Relaxed structures: Ir(111) on Ta2O5(100) (B-type pentoxide structure)

The metal film is strained to fit the substrate, and the learned potential PET-MAD placed it. DFT then relaxed the substrate's upper half and the film's two nearest planes, with the rest of the film rigid.

The substrate's slab alone (60 O and 24 Ta atoms), relaxed in r2SCAN+rVV10:
84
Lattice="4.8457 5.5122 0 -9.6915 5.5122 0 0 0 31.1211" pbc="T T F"
O 0.147 0.429 5.5
O -4.989 3.185 5.5
O -0.143 3.185 5.5
O -4.699 5.942 5.5
O 0.146 5.942 5.5
O -4.989 8.697 5.5
Ta -1.078 1.677 6.302
O -2.555 2.927 6.341
O 2.29 2.927 6.341
Ta -3.766 4.433 6.303
Ta 1.08 4.433 6.303
O -7.133 5.682 6.339
O -2.287 5.682 6.339
O 2.559 5.682 6.339
Ta -5.924 7.189 6.302
Ta -1.078 7.189 6.302
O -2.555 8.439 6.341
Ta -3.766 9.945 6.303
O -0.487 1.773 8.095
O -4.359 4.529 8.094
O 0.487 4.529 8.094
O -5.333 7.285 8.095
O -0.487 7.285 8.095
O -4.359 10.042 8.094
O -2.145 3.645 9.439
O 2.701 3.645 9.439
O -7.547 6.401 9.439
O -2.701 6.401 9.439
O 2.145 6.401 9.439
O -2.145 9.157 9.439
Ta -1.196 2.117 9.828
Ta -8.495 4.873 9.827
Ta -3.649 4.873 9.827
Ta 1.196 4.873 9.827
Ta -6.042 7.629 9.828
Ta -1.196 7.629 9.828
O -0.35 0.32 10.637
O -4.495 3.076 10.637
O 0.35 3.076 10.637
O -5.196 5.832 10.637
O -0.35 5.832 10.637
O -4.496 8.588 10.637
O -2.073 2.011 11.747
O -7.619 4.767 11.747
O -2.773 4.767 11.747
O 2.073 4.767 11.747
O -6.918 7.523 11.747
O -2.073 7.523 11.747
Ta -3.619 2.971 12.556
Ta 1.227 2.971 12.556
Ta -6.073 5.727 12.556
Ta -1.227 5.727 12.556
Ta 3.619 5.727 12.556
Ta -3.619 8.483 12.556
O 0.277 1.443 12.945
O -5.123 4.199 12.945
O -0.277 4.199 12.945
O -4.568 6.955 12.945
O 0.277 6.955 12.945
O -5.123 9.711 12.945
O -2.909 3.311 14.289
O 1.937 3.311 14.289
O -6.782 6.067 14.289
O -1.936 6.067 14.289
O 2.909 6.067 14.289
O -2.909 8.824 14.289
O -0.132 2.155 16.042
O -4.711 4.912 16.042
O 0.135 4.912 16.042
O -4.978 7.668 16.042
O -0.132 7.668 16.042
O -4.711 10.424 16.042
Ta -3.5 3.406 16.079
Ta 1.345 3.406 16.079
Ta -6.19 6.162 16.079
Ta -1.344 6.162 16.079
Ta 3.502 6.162 16.079
Ta -3.5 8.918 16.079
O -2.566 1.897 16.882
O -7.122 4.653 16.882
O -2.276 4.653 16.882
O 2.569 4.653 16.882
O -7.412 7.409 16.882
O -2.566 7.409 16.882

The strained film alone (52 Ir atoms), relaxed in r2SCAN+rVV10:
52
Lattice="4.8457 5.5122 0 -9.6915 5.5122 0 0 0 31.1211" pbc="T T F"
Ir -1.254 0.873 19.216
Ir -2.745 2.993 19.216
Ir -0.135 3.417 19.216
Ir 2.474 3.841 19.216
Ir -6.845 4.689 19.216
Ir -4.236 5.113 19.216
Ir -1.626 5.537 19.216
Ir 0.983 5.961 19.216
Ir -8.336 6.809 19.216
Ir -5.727 7.233 19.216
Ir -3.117 7.657 19.216
Ir -0.508 8.081 19.216
Ir -4.608 9.777 19.216
Ir -0.051 1.868 21.41
Ir -4.151 3.564 21.41
Ir -1.542 3.988 21.41
Ir 1.067 4.412 21.41
Ir 3.676 4.836 21.41
Ir -8.252 5.26 21.41
Ir -5.642 5.684 21.41
Ir -3.033 6.108 21.41
Ir -0.424 6.532 21.41
Ir 2.186 6.956 21.41
Ir -7.133 7.804 21.41
Ir -4.524 8.228 21.41
Ir -1.915 8.652 21.41
Ir 0.038 0.317 23.6
Ir -1.453 2.437 23.6
Ir 1.157 2.861 23.6
Ir -5.553 4.133 23.6
Ir -2.944 4.557 23.6
Ir -0.334 4.981 23.6
Ir 2.275 5.405 23.6
Ir -7.044 6.253 23.6
Ir -4.435 6.677 23.6
Ir -1.825 7.101 23.6
Ir 0.784 7.525 23.6
Ir -5.926 8.797 23.6
Ir -3.316 9.221 23.6
Ir -1.328 0.882 25.814
Ir -2.819 3.002 25.814
Ir -0.21 3.426 25.814
Ir 2.399 3.85 25.814
Ir -6.92 4.698 25.814
Ir -4.31 5.122 25.814
Ir -1.701 5.546 25.814
Ir 0.908 5.97 25.814
Ir -8.411 6.819 25.814
Ir -5.801 7.242 25.814
Ir -3.192 7.667 25.814
Ir -0.583 8.091 25.814
Ir -4.683 9.787 25.814
